Relaxed structures: Pnnm FeAs2(010) on Pnma ScAlO3(001)

5 cells of FeAs2(010) on 2 of ScAlO3(001), with [100] along [100]; the film is strained by +0.3% and −0.3% in the plane and +0.2% along its normal. The learned potential PET-MAD placed the film on the substrate, for up to three pairs of terminations. DFT then relaxed up to 6 Å on each side of the interface, with the rest of the substrate held and the rest of the film rigid, and the same atoms of each slab alone.

The interface (32 Al, 80 As, 40 Fe, 96 O and 32 Sc atoms), relaxed in r2SCAN+rVV10:
280
Lattice="5.2235 0 0 0 14.3663 0 0 0 56" pbc="T T F"
O 0.851 3.776 6.673
O 0.848 7 6.673
O 0.851 10.959 6.673
O 0.848 14.183 6.673
O 2.441 1.795 6.976
O 2.441 8.978 6.976
Sc 0.343 1.795 7.405
Sc 5.11 5.388 7.351
Sc 0.343 8.978 7.405
Sc 5.11 12.571 7.351
Al 2.489 0.04 7.525
Al 2.489 3.551 7.525
O 2.974 5.387 7.543
Al 2.489 7.223 7.525
Al 2.489 10.735 7.525
O 2.974 12.57 7.543
O 4.157 0.437 8.417
O 4.158 3.155 8.416
O 4.157 7.62 8.417
O 4.158 10.338 8.416
O 1.626 0.362 9.106
O 1.629 3.233 9.108
O 1.626 7.545 9.106
O 1.629 10.417 9.108
O 0.247 5.387 9.347
O 0.247 12.57 9.347
Sc 2.985 1.796 9.812
Sc 2.985 8.979 9.812
Al 5.206 0.008 9.935
Al 5.206 3.584 9.935
Al 5.206 7.191 9.935
Al 5.206 10.767 9.935
Sc 2.223 5.386 10.117
Sc 2.223 12.569 10.117
O 4.99 1.796 10.541
O 4.99 8.979 10.541
O 3.639 4.054 10.904
O 3.639 6.722 10.903
O 3.639 11.237 10.904
O 3.639 13.906 10.903
O 1.016 4.051 11.48
O 1.015 6.724 11.48
O 1.016 11.235 11.48
O 1.015 13.908 11.48
O 2.387 1.796 11.831
O 2.387 8.979 11.831
Sc 4.859 5.387 12.312
Sc 4.859 12.57 12.312
Al 2.612 0 12.416
Al 2.612 3.592 12.416
Al 2.612 7.183 12.416
Al 2.612 10.775 12.416
Sc 0.365 1.796 12.519
Sc 0.365 8.979 12.519
O 2.837 5.387 13.001
O 2.837 12.57 13.001
O 4.206 0.435 13.357
O 4.206 3.157 13.357
O 4.206 7.618 13.357
O 4.206 10.34 13.357
O 1.594 0.435 13.937
O 1.594 3.157 13.937
O 1.594 7.618 13.937
O 1.594 10.34 13.937
O 0.225 5.387 14.293
O 0.225 12.57 14.293
Sc 2.977 1.796 14.775
Sc 2.977 8.979 14.775
Al 0 0 14.878
Al 0 3.592 14.878
Al 0 7.183 14.878
Al 0 10.775 14.878
Sc 2.247 5.387 14.982
Sc 2.247 12.57 14.982
O 4.999 1.796 15.463
O 4.999 8.979 15.463
O 3.63 4.026 15.819
O 3.63 6.749 15.819
O 3.63 11.209 15.819
O 3.63 13.932 15.819
O 1.018 4.026 16.4
O 1.018 6.749 16.4
O 1.018 11.209 16.4
O 1.018 13.932 16.4
O 2.387 1.796 16.756
O 2.387 8.979 16.756
Sc 4.859 5.387 17.237
Sc 4.859 12.57 17.237
Al 2.612 0 17.341
Al 2.612 3.592 17.341
Al 2.612 7.183 17.341
Al 2.612 10.775 17.341
Sc 0.365 1.796 17.445
Sc 0.365 8.979 17.445
O 2.837 5.387 17.926
O 2.837 12.57 17.926
O 4.206 0.435 18.282
O 4.206 3.157 18.282
O 4.206 7.618 18.282
O 4.206 10.34 18.282
O 1.594 0.435 18.863
O 1.594 3.157 18.863
O 1.594 7.618 18.863
O 1.594 10.34 18.863
O 0.225 5.387 19.219
O 0.225 12.57 19.219
Sc 2.977 1.796 19.7
Sc 2.977 8.979 19.7
Al 0 0 19.804
Al 0 3.592 19.804
Al 0 7.183 19.804
Al 0 10.775 19.804
Sc 2.247 5.387 19.908
Sc 2.247 12.57 19.908
O 4.999 1.796 20.389
O 4.999 8.979 20.389
O 3.613 4.037 20.71
O 3.627 6.755 20.749
O 3.627 11.203 20.748
O 3.613 13.921 20.71
O 1.041 4.043 21.313
O 1.041 13.915 21.313
O 1.01 6.765 21.351
O 1.01 11.193 21.351
O 2.361 1.796 21.679
O 2.39 8.979 21.696
Sc 4.861 5.331 22.148
Sc 4.861 12.627 22.148
Al 2.601 0.02 22.285
Al 2.601 3.572 22.285
Al 2.622 7.182 22.271
Sc 0.392 8.979 22.327
Al 2.622 10.776 22.271
Sc 0.343 1.796 22.375
O 2.856 5.402 22.857
O 2.856 12.556 22.857
O 4.255 0.308 23.044
O 4.255 3.284 23.044
O 4.235 7.662 23.208
O 4.235 10.296 23.208
O 1.539 0.469 23.842
O 1.539 3.123 23.842
O 1.656 7.589 23.852
O 1.656 10.369 23.852
O 0.267 5.38 24.179
O 0.267 12.578 24.179
Al 5.027 0.002 24.645
Al 5.027 3.59 24.645
Al 0.011 7.142 24.655
Sc 3.083 8.979 24.713
Al 0.011 10.816 24.655
Sc 2.486 5.536 24.867
Sc 2.486 12.423 24.867
Sc 2.542 1.796 25.077
O 4.572 1.796 25.155
O 0.106 8.979 25.311
O 3.618 4.14 25.706
O 3.652 7.092 25.663
O 3.652 10.867 25.663
O 3.617 13.819 25.706
As 0.815 6.014 27.034
As 0.815 11.944 27.034
As 0.891 0.431 27.068
As 0.891 3.162 27.068
As 0.373 8.979 27.21
Fe 4.276 7.21 27.739
Fe 4.276 10.749 27.739
Fe 4.369 4.505 27.768
Fe 4.369 13.454 27.768
Fe 4.421 1.796 27.901
As 2.725 8.979 28.356
As 2.699 0.39 28.649
As 2.699 3.203 28.649
As 2.624 6.005 28.606
As 2.624 11.953 28.606
As 0.011 4.633 29.918
As 5.19 7.476 29.871
As 5.19 10.483 29.871
As 0.011 13.325 29.918
As 0.018 1.796 29.995
Fe 1.641 8.98 30.629
Fe 1.677 6.075 30.736
Fe 1.677 11.885 30.736
Fe 1.696 0.369 30.768
Fe 1.696 3.224 30.768
As 3.334 7.547 31.518
As 3.334 10.41 31.518
As 3.352 1.796 31.591
As 3.363 4.668 31.558
As 3.363 13.29 31.558
As 0.748 0.365 32.885
As 0.748 3.238 32.885
As 0.748 6.111 32.885
As 0.748 8.984 32.885
As 0.748 11.857 32.885
Fe 4.292 1.792 33.706
Fe 4.292 4.665 33.706
Fe 4.292 7.539 33.706
Fe 4.292 10.412 33.706
Fe 4.292 13.285 33.706
As 2.612 0.359 34.526
As 2.612 3.232 34.526
As 2.612 6.105 34.526
As 2.612 8.978 34.526
As 2.612 11.852 34.526
As 0.001 1.797 35.866
As 0.001 4.67 35.866
As 0.001 7.544 35.866
As 0.001 10.417 35.866
As 0.001 13.29 35.866
Fe 1.679 0.356 36.688
Fe 1.679 3.23 36.688
Fe 1.679 6.103 36.688
Fe 1.679 8.976 36.688
Fe 1.679 11.849 36.688
As 3.362 1.797 37.508
As 3.362 4.67 37.508
As 3.362 7.543 37.508
As 3.362 10.417 37.508
As 3.362 13.29 37.508
As 0.748 0.365 38.85
As 0.748 3.238 38.85
As 0.748 6.111 38.85
As 0.748 8.984 38.85
As 0.748 11.857 38.85
Fe 4.292 1.792 39.671
Fe 4.292 4.665 39.671
Fe 4.292 7.539 39.671
Fe 4.292 10.412 39.671
Fe 4.292 13.285 39.671
As 2.612 0.359 40.491
As 2.612 3.232 40.491
As 2.612 6.105 40.491
As 2.612 8.978 40.491
As 2.612 11.852 40.491
As 0.001 1.797 41.831
As 0.001 4.67 41.831
As 0.001 7.544 41.831
As 0.001 10.417 41.831
As 0.001 13.29 41.831
Fe 1.679 0.356 42.653
Fe 1.679 3.23 42.653
Fe 1.679 6.103 42.653
Fe 1.679 8.976 42.653
Fe 1.679 11.849 42.653
As 3.362 1.797 43.473
As 3.362 4.67 43.473
As 3.362 7.543 43.473
As 3.362 10.417 43.473
As 3.362 13.29 43.473
As 0.73 0.359 44.792
As 0.73 3.232 44.792
As 0.73 6.106 44.792
As 0.73 8.979 44.792
As 0.73 11.852 44.792
Fe 4.295 1.796 45.611
Fe 4.295 4.669 45.611
Fe 4.295 7.542 45.611
Fe 4.295 10.415 45.611
Fe 4.295 13.289 45.611
As 2.618 0.359 46.401
As 2.618 3.232 46.401
As 2.618 6.105 46.401
As 2.618 8.979 46.401
As 2.618 11.852 46.401
As 0.03 1.797 47.784
As 0.03 4.67 47.784
As 0.03 7.543 47.784
As 0.03 10.416 47.784
As 0.03 13.29 47.784
Fe 1.749 0.357 48.475
Fe 1.749 3.23 48.475
Fe 1.749 6.104 48.475
Fe 1.749 8.977 48.475
Fe 1.749 11.85 48.475
As 3.351 1.8 49.431
As 3.351 4.673 49.431
As 3.351 7.547 49.431
As 3.351 10.42 49.431
As 3.351 13.293 49.431

The strained slab of Pnnm FeAs2(010) alone (80 As and 40 Fe atoms), relaxed in r2SCAN+rVV10:
120
Lattice="5.2235 0 0 0 14.3663 0 0 0 35.84" pbc="T T F"
As 0.759 0.361 6.591
As 0.759 3.234 6.591
As 0.759 6.107 6.59
As 0.759 8.981 6.591
As 0.759 11.854 6.59
Fe 4.394 1.798 7.617
Fe 4.394 4.671 7.617
Fe 4.394 7.544 7.617
Fe 4.394 10.417 7.617
Fe 4.394 13.29 7.617
As 2.644 0.361 8.268
As 2.644 3.234 8.268
As 2.644 6.107 8.268
As 2.644 8.98 8.268
As 2.644 11.854 8.268
As 0.058 1.797 9.671
As 0.058 4.67 9.671
As 0.058 7.544 9.671
As 0.058 10.417 9.671
As 0.058 13.29 9.671
Fe 1.729 0.361 10.471
Fe 1.729 3.234 10.471
Fe 1.729 6.107 10.471
Fe 1.729 8.981 10.47
Fe 1.729 11.854 10.471
As 3.398 1.796 11.289
As 3.398 4.67 11.289
As 3.398 7.543 11.289
As 3.398 10.416 11.289
As 3.398 13.289 11.289
As 0.799 0.365 12.628
As 0.799 3.238 12.628
As 0.799 6.112 12.628
As 0.799 8.985 12.628
As 0.799 11.858 12.628
Fe 4.342 1.793 13.448
Fe 4.342 4.666 13.448
Fe 4.342 7.539 13.448
Fe 4.342 10.412 13.448
Fe 4.342 13.286 13.448
As 2.663 0.359 14.268
As 2.663 3.232 14.268
As 2.663 6.106 14.268
As 2.663 8.979 14.268
As 2.663 11.852 14.268
As 0.052 1.798 15.608
As 0.052 4.671 15.608
As 0.052 7.544 15.608
As 0.052 10.418 15.608
As 0.052 13.291 15.608
Fe 1.73 0.357 16.43
Fe 1.73 3.23 16.43
Fe 1.73 6.103 16.43
Fe 1.73 8.976 16.43
Fe 1.73 11.85 16.43
As 3.412 1.797 17.25
As 3.412 4.671 17.25
As 3.412 7.544 17.25
As 3.412 10.417 17.25
As 3.412 13.29 17.25
As 0.799 0.365 18.593
As 0.799 3.238 18.593
As 0.799 6.112 18.593
As 0.799 8.985 18.593
As 0.799 11.858 18.593
Fe 4.342 1.793 19.413
Fe 4.342 4.666 19.413
Fe 4.342 7.539 19.413
Fe 4.342 10.412 19.413
Fe 4.342 13.286 19.413
As 2.663 0.359 20.233
As 2.663 3.232 20.233
As 2.663 6.106 20.233
As 2.663 8.979 20.233
As 2.663 11.852 20.233
As 0.052 1.798 21.574
As 0.052 4.671 21.574
As 0.052 7.544 21.574
As 0.052 10.418 21.574
As 0.052 13.291 21.574
Fe 1.73 0.357 22.395
Fe 1.73 3.23 22.395
Fe 1.73 6.103 22.395
Fe 1.73 8.976 22.395
Fe 1.73 11.85 22.395
As 3.412 1.797 23.215
As 3.412 4.671 23.215
As 3.412 7.544 23.215
As 3.412 10.417 23.215
As 3.412 13.29 23.215
As 0.781 0.359 24.535
As 0.781 3.233 24.535
As 0.781 6.106 24.535
As 0.781 8.979 24.535
As 0.781 11.853 24.535
Fe 4.346 1.796 25.354
Fe 4.346 4.669 25.354
Fe 4.346 7.543 25.354
Fe 4.346 10.416 25.354
Fe 4.346 13.289 25.354
As 2.669 0.359 26.144
As 2.669 3.233 26.144
As 2.669 6.106 26.144
As 2.669 8.979 26.144
As 2.669 11.852 26.144
As 0.081 1.797 27.526
As 0.081 4.67 27.526
As 0.081 7.544 27.526
As 0.081 10.417 27.526
As 0.081 13.29 27.526
Fe 1.799 0.358 28.218
Fe 1.799 3.231 28.218
Fe 1.799 6.104 28.218
Fe 1.799 8.977 28.218
Fe 1.799 11.851 28.218
As 3.401 1.801 29.173
As 3.401 4.674 29.173
As 3.401 7.547 29.173
As 3.401 10.421 29.173
As 3.401 13.294 29.173
